Relaxed structures from a DFT study of NH2 adsorbed on hydroxylated bixbyite In2O3(111), with 3.4 bridging OH per nm²

They can include metastable forms and reference structures, such as a clean host or a free molecule. Learned potentials proposed many of the starting structures, and made any amorphous part.

A slab (H14In48NO78, net moment 1 μB), relaxed in r2SCAN+rVV10 with the first 49 atoms held:
141
Lattice="14.3236 0 0 -7.1618 12.4046 0 0 0 28" pbc="T T F"
H 4.276 0.312 5.001
H 11.913 3.546 5
H 5.291 8.563 5
H 0.086 6.326 5.257
H -1.729 9.163 5.256
H 1.632 9.319 5.257
O 4.125 0.157 5.938
O 12.12 3.493 5.937
O 5.232 8.755 5.94
O -0.043 6.332 6.211
O 1.694 9.202 6.211
O -1.659 9.272 6.21
O 3.449 5.996 6.622
O -3.696 6.417 6.621
O 0.241 12.394 6.621
O 8.838 3.029 6.812
O 5.363 3.233 6.812
O 7.277 6.14 6.812
O 10.528 0.131 6.859
O 2.008 3.218 6.858
O 8.942 9.053 6.859
In -1.904 5.331 7.169
In 3.492 8.091 7.17
In -1.595 11.385 7.169
In 3.666 1.933 7.328
In 7.031 1.986 7.265
In 10.812 2.209 7.328
In 9.084 5.096 7.264
In 5.364 5.319 7.264
In 7 8.26 7.328
In -0.003 8.269 7.389
In 1.7 5.216 7.525
In -3.497 8.32 7.525
In 1.79 11.269 7.525
In 0.347 2.245 7.673
In -5.394 10.978 7.673
In 5.04 11.583 7.672
O 1.87 0.644 7.817
O 12.826 1.298 7.816
O 6.782 10.46 7.818
O -0.257 4.351 8.133
O 3.517 10.007 8.134
O -3.268 10.448 8.133
O 5.279 0.783 8.196
O 11.002 4.181 8.196
O 5.197 7.437 8.195
O -1.653 7.294 8.305
O 1.667 7.327 8.305
O -0.021 10.185 8.306
O 5.453 4.937 9.34
O 8.718 5.198 9.336
O 7.313 2.217 9.363
O 3.507 2.343 9.546
O 7.441 8.216 9.538
O 10.532 1.841 9.57
O 1.937 4.883 9.685
O -3.91 8.27 9.689
O 1.943 11.657 9.721
O 5.261 11.65 9.848
O 0.298 2.018 9.858
O -5.557 11.148 9.852
In 2.067 0.874 10.163
In 5.433 1.271 10.218
In 12.538 1.345 10.164
In 10.507 4.045 10.202
In 5.565 7.083 10.209
In 6.886 10.193 10.162
In 0 4.135 10.307
In -3.583 10.328 10.298
In 3.572 10.343 10.301
In 7.166 4.131 10.368
In 3.805 4.233 10.432
In 1.775 6.929 10.437
In -2.063 7.375 10.442
In 0.243 10.458 10.426
In 8.754 1.192 10.545
In 8.9 6.986 10.465
O -0.288 6.246 10.78
O 1.875 9.031 10.773
O -1.617 9.515 10.796
O -1.928 3.387 10.955
O 5.186 9.047 10.966
O -3.249 12.383 10.951
O 10.828 5.924 11.138
O 3.754 6.445 11.127
O 6.884 0.001 11.2
O 5.66 3.011 11.444
O 8.895 3.336 11.41
O 6.99 6.026 11.388
O 12.643 0.944 12.322
O 1.684 1.001 12.336
O 7.18 10.507 12.308
O 3.29 4.108 12.437
O 0.283 3.941 12.498
O 9.015 7.499 12.474
O -3.916 10.204 12.46
O 3.574 10.709 12.466
O 8.995 0.952 12.652
O 1.493 6.974 12.822
O -1.874 7.577 12.793
In 2.124 9.074 12.929
O 0.322 10.068 12.884
In -0.346 6.017 12.954
In -1.861 9.619 12.981
In -1.66 3.053 13.11
In 5.364 9.452 13.113
In -3.66 12.34 13.097
In 0.007 0.013 13.209
In 3.468 6.123 13.32
In -3.659 6.364 13.324
In 0.214 12.131 13.342
In 5.106 3.371 13.41
In 7.286 6.349 13.449
In 10.831 0.19 13.48
In 1.9 2.924 13.476
In 9.09 3.063 13.471
In 8.742 9.323 13.46
O -2.006 5.041 13.786
O 3.786 8.198 13.806
O -1.829 11.525 13.823
O 8.969 5.111 13.933
O 5.427 5.375 13.895
O 3.776 1.855 14.053
O 10.937 2.268 14.075
O 6.916 8.347 14.066
O 7.038 2.702 14.342
O 0.052 1.938 14.422
O -5.483 11.433 14.407
O 5.462 11.461 14.407
O 2.249 4.744 14.712
O -4.043 8.203 14.666
N 6.834 1.361 14.817
O 2.025 11.854 14.771
H 5.836 1.259 15.031
H -0.107 1.942 15.372
H 2.15 11.163 15.428
H 5.534 11.32 15.357
H -5.419 11.542 15.363
H -4.117 8.091 15.618
H 7.359 1.272 15.686
H 2.372 4.739 15.665

A slab (H14In48NO78, net moment 1 μB), relaxed in r2SCAN+rVV10 with the first 49 atoms held:
141
Lattice="14.3236 0 0 -7.1618 12.4046 0 0 0 28" pbc="T T F"
H 4.276 0.312 5.001
H 11.913 3.546 5
H 5.291 8.563 5
H 0.086 6.326 5.257
H -1.729 9.163 5.256
H 1.632 9.319 5.257
O 4.125 0.157 5.938
O 12.12 3.493 5.937
O 5.232 8.755 5.94
O -0.043 6.332 6.211
O 1.694 9.202 6.211
O -1.659 9.272 6.21
O 3.449 5.996 6.622
O -3.696 6.417 6.621
O 0.241 12.394 6.621
O 8.838 3.029 6.812
O 5.363 3.233 6.812
O 7.277 6.14 6.812
O 10.528 0.131 6.859
O 2.008 3.218 6.858
O 8.942 9.053 6.859
In -1.904 5.331 7.169
In 3.492 8.091 7.17
In -1.595 11.385 7.169
In 3.666 1.933 7.328
In 7.031 1.986 7.265
In 10.812 2.209 7.328
In 9.084 5.096 7.264
In 5.364 5.319 7.264
In 7 8.26 7.328
In -0.003 8.269 7.389
In 1.7 5.216 7.525
In -3.497 8.32 7.525
In 1.79 11.269 7.525
In 0.347 2.245 7.673
In -5.394 10.978 7.673
In 5.04 11.583 7.672
O 1.87 0.644 7.817
O 12.826 1.298 7.816
O 6.782 10.46 7.818
O -0.257 4.351 8.133
O 3.517 10.007 8.134
O -3.268 10.448 8.133
O 5.279 0.783 8.196
O 11.002 4.181 8.196
O 5.197 7.437 8.195
O -1.653 7.294 8.305
O 1.667 7.327 8.305
O -0.021 10.185 8.306
O 7.319 2.23 9.339
O 5.439 4.945 9.33
O 8.722 5.215 9.333
O 10.545 1.854 9.541
O 3.481 2.334 9.536
O 7.445 8.215 9.534
O 1.948 4.88 9.687
O -3.902 8.277 9.703
O 1.963 11.647 9.713
O 0.281 2.016 9.86
O -5.558 11.138 9.859
O 5.256 11.646 9.865
In 2.054 0.868 10.171
In 5.422 1.274 10.212
In 12.528 1.341 10.15
In 10.502 4.06 10.2
In 5.559 7.063 10.204
In 6.886 10.184 10.166
In 0.011 4.145 10.29
In 7.149 4.135 10.342
In -3.578 10.331 10.318
In 3.57 10.313 10.301
In 1.786 6.919 10.446
In -2.054 7.391 10.447
In 8.771 1.198 10.488
In 3.816 4.209 10.464
In 8.898 6.991 10.467
In 0.263 10.491 10.454
O -0.296 6.25 10.785
O 1.868 9.02 10.782
O -1.596 9.528 10.808
O -1.926 3.385 10.941
O 5.187 9.027 10.948
O -3.258 12.381 10.969
O 10.848 5.928 11.149
O 3.76 6.421 11.144
O 6.915 0.06 11.18
O 5.608 3.035 11.384
O 8.877 3.349 11.372
O 6.99 6.023 11.384
O 1.618 0.977 12.324
O 7.151 10.484 12.327
O 12.554 0.966 12.365
O 9.188 0.955 12.543
O 0.304 3.967 12.473
O 3.329 4.059 12.471
O 9.01 7.468 12.481
O -3.888 10.187 12.506
O 3.592 10.618 12.492
O 1.492 6.955 12.819
O -1.862 7.602 12.847
In 2.094 9.039 12.946
O 0.383 10.213 12.885
In -1.592 3.055 13.044
In -0.355 6.029 12.962
In -1.769 9.679 12.983
In 5.359 9.368 13.104
In -3.688 12.33 13.125
In 7.133 12.399 13.219
In 3.499 6.04 13.338
In 10.652 6.348 13.324
In 7.315 0.003 13.361
In 8.808 2.999 13.418
In 5.19 3.159 13.449
In 10.826 0.075 13.467
In 1.895 2.922 13.479
In 7.269 6.286 13.457
In 8.746 9.291 13.477
O -2.022 4.992 13.791
O 3.779 8.126 13.799
O -1.796 11.606 13.798
O 6.99 2.097 13.92
O 8.959 5.038 13.947
O 5.467 5.223 13.91
O 3.652 1.821 14.063
O 6.912 8.294 14.062
O 10.857 2.348 14.192
O -0.03 1.959 14.385
O -5.527 11.407 14.416
O 5.431 11.478 14.435
O 2.171 4.761 14.717
O -4.117 8.111 14.717
O 1.945 12.114 14.784
H -0.306 2.005 15.309
H 5.504 11.375 15.39
H -5.444 11.531 15.368
H 11.268 3.724 15.546
H 1.924 11.499 15.522
N 11.271 2.702 15.553
H 2.396 4.695 15.65
H -4.265 7.961 15.655
H 10.486 2.416 16.135
